Relaxed crystal structures

Zr7VNi8As8 (Pm), relaxed in r2SCAN:
{"group": "Pm", "cell": {"a": 6.456, "b": 7.718, "c": 7.276, "beta": 90.1}, "sites": [["V", "1a", 0.0138, 0, 0.1734], ["Zr", "1b", 0.0146, 0.5, 0.1874], ["Zr", "1a", 0.5132, 0, 0.3135], ["Zr", "1b", 0.5109, 0.5, 0.312], ["Zr", "2c", 0.4864, 0.2503, 0.686], ["Zr", "2c", 0.9873, 0.2507, 0.8138], ["Ni", "1a", 0.1637, 0, 0.5756], ["Ni", "1b", 0.1643, 0.5, 0.5721], ["Ni", "1a", 0.6616, 0, 0.9309], ["Ni", "1b", 0.6649, 0.5, 0.9269], ["Ni", "2c", 0.3371, 0.2477, 0.0742], ["Ni", "2c", 0.838, 0.2453, 0.4231], ["As", "1a", 0.2787, 0, 0.8972], ["As", "1b", 0.2859, 0.5, 0.896], ["As", "1a", 0.782, 0, 0.6107], ["As", "1b", 0.7844, 0.5, 0.604], ["As", "2c", 0.2129, 0.2449, 0.3898], ["As", "2c", 0.7233, 0.2476, 0.1085]]}

Zr7VNi8As8 (Pm), no spin, relaxed in r2SCAN:
{"group": "Pm", "cell": {"a": 6.45, "b": 7.697, "c": 7.264, "beta": 90.44}, "sites": [["V", "1a", 0.0163, 0, 0.1707], ["Zr", "1b", 0.0137, 0.5, 0.187], ["Zr", "1a", 0.514, 0, 0.3122], ["Zr", "1b", 0.5097, 0.5, 0.3101], ["Zr", "2c", 0.4864, 0.25, 0.686], ["Zr", "2c", 0.9877, 0.2471, 0.8172], ["Ni", "1a", 0.1643, 0, 0.5763], ["Ni", "1b", 0.1618, 0.5, 0.5698], ["Ni", "1a", 0.6671, 0, 0.9272], ["Ni", "1b", 0.6682, 0.5, 0.9269], ["Ni", "2c", 0.3338, 0.2493, 0.0751], ["Ni", "2c", 0.8393, 0.2461, 0.4232], ["As", "1a", 0.2825, 0, 0.9007], ["As", "1b", 0.2858, 0.5, 0.8944], ["As", "1a", 0.7829, 0, 0.6089], ["As", "1b", 0.7841, 0.5, 0.6042], ["As", "2c", 0.2117, 0.2429, 0.3881], ["As", "2c", 0.7221, 0.2459, 0.1088]]}

Zr7TiNi7As8H (Pm), relaxed in r2SCAN:
{"group": "Pm", "cell": {"a": 6.5, "b": 7.656, "c": 7.269, "beta": 90.77}, "sites": [["Ti", "1a", 0.0048, 0, 0.1771], ["Zr", "1b", 0.0108, 0.5, 0.1881], ["Zr", "1a", 0.5111, 0, 0.3116], ["Zr", "1b", 0.5116, 0.5, 0.3108], ["Zr", "2c", 0.4907, 0.2473, 0.6885], ["Zr", "2c", 0.9857, 0.2408, 0.8186], ["Ni", "1a", 0.1628, 0, 0.5741], ["Ni", "1b", 0.1704, 0.5, 0.5771], ["H", "1a", 0.9266, 0, 0.9365], ["Ni", "1b", 0.6664, 0.5, 0.9254], ["Ni", "2c", 0.3288, 0.2454, 0.0758], ["Ni", "2c", 0.8415, 0.2482, 0.4219], ["As", "1a", 0.3061, 0, 0.894], ["As", "1b", 0.2817, 0.5, 0.895], ["As", "1a", 0.7816, 0, 0.6028], ["As", "1b", 0.7876, 0.5, 0.6057], ["As", "2c", 0.2138, 0.247, 0.3917], ["As", "2c", 0.7135, 0.2431, 0.1045]]}

Zr7Ni8RuAs8 (Pm), relaxed in r2SCAN:
{"group": "Pm", "cell": {"a": 6.446, "b": 7.716, "c": 7.272, "beta": 90.37}, "sites": [["Ru", "1a", 0.0157, 0, 0.1433], ["Zr", "1b", 0.0127, 0.5, 0.1878], ["Zr", "1a", 0.5097, 0, 0.3092], ["Zr", "1b", 0.5094, 0.5, 0.3123], ["Zr", "2c", 0.4878, 0.251, 0.684], ["Zr", "2c", 0.9877, 0.2468, 0.8174], ["Ni", "1a", 0.1635, 0, 0.5747], ["Ni", "1b", 0.1643, 0.5, 0.5763], ["Ni", "1a", 0.6661, 0, 0.9251], ["Ni", "1b", 0.6656, 0.5, 0.927], ["Ni", "2c", 0.3321, 0.2486, 0.0751], ["Ni", "2c", 0.8391, 0.2462, 0.4202], ["As", "1a", 0.2881, 0, 0.8932], ["As", "1b", 0.2859, 0.5, 0.896], ["As", "1a", 0.7828, 0, 0.607], ["As", "1b", 0.7851, 0.5, 0.6067], ["As", "2c", 0.2113, 0.2457, 0.39], ["As", "2c", 0.7189, 0.247, 0.108]]}

Zr7WNi8As8 (Pm), relaxed in r2SCAN:
{"group": "Pm", "cell": {"a": 6.455, "b": 7.673, "c": 7.29, "beta": 90.61}, "sites": [["W", "1a", 0.0126, 0, 0.1647], ["Zr", "1b", 0.0123, 0.5, 0.1874], ["Zr", "1a", 0.5128, 0, 0.3141], ["Zr", "1b", 0.5073, 0.5, 0.3118], ["Zr", "2c", 0.4877, 0.2522, 0.6851], ["Zr", "2c", 0.9875, 0.2462, 0.8203], ["Ni", "1a", 0.1633, 0, 0.578], ["Ni", "1b", 0.163, 0.5, 0.5742], ["Ni", "1a", 0.6683, 0, 0.9281], ["Ni", "1b", 0.6743, 0.5, 0.9237], ["Ni", "2c", 0.3267, 0.2465, 0.0777], ["Ni", "2c", 0.838, 0.2434, 0.4209], ["As", "1a", 0.2877, 0, 0.8956], ["As", "1b", 0.2882, 0.5, 0.8974], ["As", "1a", 0.7823, 0, 0.6114], ["As", "1b", 0.7873, 0.5, 0.6017], ["As", "2c", 0.2095, 0.2434, 0.3904], ["As", "2c", 0.7143, 0.248, 0.1085]]}

Zr7Ni8AlAs8 (Pm), relaxed in r2SCAN:
{"group": "Pm", "cell": {"a": 6.483, "b": 7.864, "c": 7.201, "beta": 90.65}, "sites": [["Al", "1a", 0.0064, 0, 0.1614], ["Zr", "1b", 0.0094, 0.5, 0.1853], ["Zr", "1a", 0.4957, 0, 0.3002], ["Zr", "1b", 0.512, 0.5, 0.3132], ["Zr", "2c", 0.4886, 0.2482, 0.6948], ["Zr", "2c", 0.9923, 0.2453, 0.8036], ["Ni", "1a", 0.1013, 0, 0.4886], ["Ni", "1b", 0.1679, 0.5, 0.5804], ["Ni", "1a", 0.7013, 0, 0.9367], ["Ni", "1b", 0.666, 0.5, 0.922], ["Ni", "2c", 0.3247, 0.2534, 0.0786], ["Ni", "2c", 0.8343, 0.2439, 0.4169], ["As", "1a", 0.293, 0, 0.9077], ["As", "1b", 0.2828, 0.5, 0.8968], ["As", "1a", 0.7652, 0, 0.6046], ["As", "1b", 0.784, 0.5, 0.604], ["As", "2c", 0.2176, 0.258, 0.3989], ["As", "2c", 0.7155, 0.2536, 0.1031]]}

Zr7TaNi8As8 (Pm), relaxed in r2SCAN:
{"group": "Pm", "cell": {"a": 6.467, "b": 7.708, "c": 7.283, "beta": 90.42}, "sites": [["Ta", "1a", 0.0099, 0, 0.1775], ["Zr", "1b", 0.0096, 0.5, 0.1872], ["Zr", "1a", 0.5094, 0, 0.3129], ["Zr", "1b", 0.5068, 0.5, 0.3106], ["Zr", "2c", 0.4856, 0.2511, 0.6862], ["Zr", "2c", 0.9855, 0.2483, 0.8165], ["Ni", "1a", 0.1594, 0, 0.5747], ["Ni", "1b", 0.1625, 0.5, 0.5741], ["Ni", "1a", 0.6655, 0, 0.927], ["Ni", "1b", 0.6698, 0.5, 0.9231], ["Ni", "2c", 0.3259, 0.2474, 0.0771], ["Ni", "2c", 0.8345, 0.2447, 0.4218], ["As", "1a", 0.2825, 0, 0.8956], ["As", "1b", 0.285, 0.5, 0.8968], ["As", "1a", 0.7796, 0, 0.6091], ["As", "1b", 0.784, 0.5, 0.601], ["As", "2c", 0.2098, 0.2463, 0.3926], ["As", "2c", 0.7131, 0.2484, 0.1062]]}

Zr7VFeNi7As8 (Pm), relaxed in r2SCAN:
{"group": "Pm", "cell": {"a": 6.476, "b": 7.725, "c": 7.271, "beta": 90.64}, "sites": [["V", "1a", 0.0206, 0, 0.1819], ["Zr", "1b", 0.0158, 0.5, 0.1846], ["Zr", "1a", 0.5149, 0, 0.3109], ["Zr", "1b", 0.5132, 0.5, 0.3112], ["Zr", "2c", 0.4839, 0.2508, 0.6862], ["Zr", "2c", 0.9876, 0.2505, 0.8134], ["Fe", "1a", 0.1329, 0, 0.5627], ["Ni", "1b", 0.159, 0.5, 0.568], ["Ni", "1a", 0.6613, 0, 0.933], ["Ni", "1b", 0.6649, 0.5, 0.9274], ["Ni", "2c", 0.3374, 0.2471, 0.0726], ["Ni", "2c", 0.8469, 0.2433, 0.4258], ["As", "1a", 0.2755, 0, 0.8946], ["As", "1b", 0.2864, 0.5, 0.8948], ["As", "1a", 0.7706, 0, 0.6156], ["As", "1b", 0.7819, 0.5, 0.6048], ["As", "2c", 0.2184, 0.2471, 0.3872], ["As", "2c", 0.7252, 0.2471, 0.1094]]}

Zr7VFeNi7As8 (Pm), relaxed in PBEsol:
{"group": "Pm", "cell": {"a": 6.401, "b": 7.645, "c": 7.204, "beta": 90.95}, "sites": [["V", "1a", 0.0203, 0, 0.1831], ["Zr", "1b", 0.0166, 0.5, 0.1843], ["Zr", "1a", 0.5169, 0, 0.3122], ["Zr", "1b", 0.5138, 0.5, 0.3113], ["Zr", "2c", 0.4802, 0.2482, 0.6854], ["Zr", "2c", 0.9863, 0.2493, 0.8167], ["Fe", "1a", 0.1357, 0, 0.5594], ["Ni", "1b", 0.1553, 0.5, 0.5645], ["Ni", "1a", 0.6637, 0, 0.9307], ["Ni", "1b", 0.6649, 0.5, 0.9285], ["Ni", "2c", 0.3364, 0.2468, 0.0726], ["Ni", "2c", 0.8498, 0.2444, 0.4311], ["As", "1a", 0.2741, 0, 0.8927], ["As", "1b", 0.2852, 0.5, 0.8928], ["As", "1a", 0.7733, 0, 0.6158], ["As", "1b", 0.7784, 0.5, 0.6085], ["As", "2c", 0.2186, 0.2442, 0.3852], ["As", "2c", 0.7252, 0.2456, 0.1123]]}

ZrNiAs (Pnma), relaxed in PBEsol:
{"group": "Pnma", "cell": {"a": 6.437, "b": 3.857, "c": 7.241}, "sites": [["Zr", "4c", 0.0128, 0.25, 0.1874], ["Ni", "4c", 0.1638, 0.25, 0.5734], ["As", "4c", 0.2828, 0.25, 0.8941]]}

Zr5TiNi6As5P (P21/m), relaxed in r2SCAN:
{"group": "P2_1/m", "cell": {"a": 6.435, "b": 11.494, "c": 7.228, "beta": 90.52}, "sites": [["Ti", "2e", 0.0149, 0.25, 0.1821], ["Zr", "4f", 0.0145, 0.5867, 0.1872], ["Zr", "2e", 0.5115, 0.25, 0.3152], ["Zr", "4f", 0.5144, 0.5854, 0.3132], ["Ni", "2e", 0.1342, 0.25, 0.5629], ["Ni", "4f", 0.162, 0.5929, 0.5677], ["Ni", "2e", 0.6736, 0.25, 0.9178], ["Ni", "4f", 0.6643, 0.5803, 0.9253], ["As", "2e", 0.283, 0.25, 0.9031], ["As", "4f", 0.2772, 0.5863, 0.8898], ["P", "2e", 0.774, 0.25, 0.6101], ["As", "4f", 0.7862, 0.5829, 0.6086]]}

Zr5TiNi6SiAs5 (P21/m), relaxed in r2SCAN:
{"group": "P2_1/m", "cell": {"a": 6.449, "b": 11.555, "c": 7.237, "beta": 90.53}, "sites": [["Ti", "2e", 0.0134, 0.25, 0.1877], ["Zr", "4f", 0.0154, 0.5865, 0.1856], ["Zr", "2e", 0.5126, 0.25, 0.3105], ["Zr", "4f", 0.5159, 0.5856, 0.3118], ["Ni", "2e", 0.1365, 0.25, 0.5618], ["Ni", "4f", 0.1561, 0.5886, 0.5661], ["Ni", "2e", 0.6714, 0.25, 0.9213], ["Ni", "4f", 0.6617, 0.5804, 0.9268], ["As", "2e", 0.2802, 0.25, 0.9031], ["As", "4f", 0.2753, 0.5857, 0.8885], ["Si", "2e", 0.7741, 0.25, 0.6069], ["As", "4f", 0.7827, 0.5835, 0.6103]]}

Zr5TiNi6BAs5 (P21/m), relaxed in r2SCAN:
{"group": "P2_1/m", "cell": {"a": 6.398, "b": 11.375, "c": 7.213, "beta": 90.73}, "sites": [["Ti", "2e", 0.0167, 0.25, 0.1855], ["Zr", "4f", 0.0199, 0.592, 0.1907], ["Zr", "2e", 0.5237, 0.25, 0.3218], ["Zr", "4f", 0.5107, 0.592, 0.3135], ["Ni", "2e", 0.1181, 0.25, 0.5579], ["Ni", "4f", 0.1572, 0.6011, 0.5541], ["Ni", "2e", 0.6805, 0.25, 0.9159], ["Ni", "4f", 0.6581, 0.5782, 0.9247], ["As", "2e", 0.2841, 0.25, 0.9087], ["As", "4f", 0.2711, 0.5849, 0.8828], ["B", "2e", 0.7611, 0.25, 0.6159], ["As", "4f", 0.7816, 0.5824, 0.6092]]}

Zr7TiNi8BAs7 (Pm), relaxed in PBEsol:
{"group": "Pm", "cell": {"a": 6.364, "b": 7.583, "c": 7.183, "beta": 90.53}, "sites": [["Ti", "1a", 0.0186, 0, 0.1842], ["Zr", "1b", 0.0164, 0.5, 0.1879], ["Zr", "1a", 0.5275, 0, 0.3232], ["Zr", "1b", 0.5187, 0.5, 0.3119], ["Zr", "2c", 0.4916, 0.2369, 0.6854], ["Zr", "2c", 0.9809, 0.2402, 0.8091], ["Ni", "1a", 0.1199, 0, 0.5608], ["Ni", "1b", 0.16, 0.5, 0.5675], ["Ni", "1a", 0.6793, 0, 0.916], ["Ni", "1b", 0.659, 0.5, 0.9276], ["Ni", "2c", 0.3417, 0.2521, 0.0728], ["Ni", "2c", 0.8434, 0.2236, 0.4445], ["As", "1a", 0.2807, 0, 0.9004], ["As", "1b", 0.2784, 0.5, 0.8862], ["B", "1a", 0.7651, 0, 0.6164], ["As", "1b", 0.781, 0.5, 0.6051], ["As", "2c", 0.2201, 0.2453, 0.3883], ["As", "2c", 0.7265, 0.2454, 0.1124]]}

Zr7NbNi8BAs7 (Pm), relaxed in PBEsol:
{"group": "Pm", "cell": {"a": 6.375, "b": 7.581, "c": 7.193, "beta": 90.84}, "sites": [["Nb", "1a", 0.0157, 0, 0.1806], ["Zr", "1b", 0.0152, 0.5, 0.1879], ["Zr", "1a", 0.5278, 0, 0.3232], ["Zr", "1b", 0.5165, 0.5, 0.3098], ["Zr", "2c", 0.4931, 0.2395, 0.6848], ["Zr", "2c", 0.9812, 0.2405, 0.8109], ["Ni", "1a", 0.1223, 0, 0.5647], ["Ni", "1b", 0.1594, 0.5, 0.5684], ["Ni", "1a", 0.6783, 0, 0.9142], ["Ni", "1b", 0.6668, 0.5, 0.9222], ["Ni", "2c", 0.3355, 0.2499, 0.074], ["Ni", "2c", 0.843, 0.2229, 0.4452], ["As", "1a", 0.2834, 0, 0.8949], ["As", "1b", 0.2816, 0.5, 0.888], ["B", "1a", 0.7647, 0, 0.617], ["As", "1b", 0.7829, 0.5, 0.6014], ["As", "2c", 0.2198, 0.2454, 0.3899], ["As", "2c", 0.7194, 0.2471, 0.1093]]}

Zr7TiNi8CAs7 (Pm), relaxed in PBEsol:
{"group": "Pm", "cell": {"a": 6.398, "b": 7.555, "c": 7.134, "beta": 90.65}, "sites": [["Ti", "1a", 0.018, 0, 0.1816], ["Zr", "1b", 0.0106, 0.5, 0.1907], ["Zr", "1a", 0.5242, 0, 0.3242], ["Zr", "1b", 0.5159, 0.5, 0.3092], ["Zr", "2c", 0.4947, 0.239, 0.685], ["Zr", "2c", 0.9814, 0.2401, 0.8073], ["Ni", "1a", 0.1427, 0, 0.5652], ["Ni", "1b", 0.1653, 0.5, 0.5707], ["Ni", "1a", 0.6814, 0, 0.9076], ["Ni", "1b", 0.6616, 0.5, 0.9237], ["Ni", "2c", 0.3359, 0.2507, 0.0738], ["Ni", "2c", 0.8417, 0.2031, 0.4498], ["As", "1a", 0.2804, 0, 0.8982], ["As", "1b", 0.2788, 0.5, 0.8897], ["C", "1a", 0.7322, 0, 0.6176], ["As", "1b", 0.7868, 0.5, 0.5965], ["As", "2c", 0.2181, 0.246, 0.3895], ["As", "2c", 0.7232, 0.2435, 0.11]]}

Zr7TiNi8BAs7 (Cm), relaxed in r2SCAN:
{"group": "Cm", "cell": {"a": 12.868, "b": 7.631, "c": 7.222, "beta": 90.82}, "sites": [["Ti", "2a", 0.0105, 0, 0.1837], ["Zr", "2a", 0.5063, 0, 0.1893], ["Zr", "2a", 0.7639, 0, 0.325], ["Zr", "2a", 0.2583, 0, 0.3081], ["Zr", "4b", 0.7477, 0.2399, 0.6876], ["Zr", "4b", 0.991, 0.2408, 0.8091], ["Ni", "2a", 0.0578, 0, 0.5606], ["Ni", "2a", 0.58, 0, 0.5692], ["Ni", "2a", 0.8419, 0, 0.9123], ["Ni", "2a", 0.3324, 0, 0.925], ["Ni", "4b", 0.1686, 0.251, 0.0758], ["Ni", "4b", 0.9216, 0.2206, 0.4439], ["As", "2a", 0.1422, 0, 0.894], ["As", "2a", 0.6384, 0, 0.894], ["B", "2a", 0.8812, 0, 0.6174], ["As", "2a", 0.3916, 0, 0.6006], ["As", "4b", 0.1101, 0.2459, 0.3911], ["As", "4b", 0.8622, 0.2438, 0.1103]]}
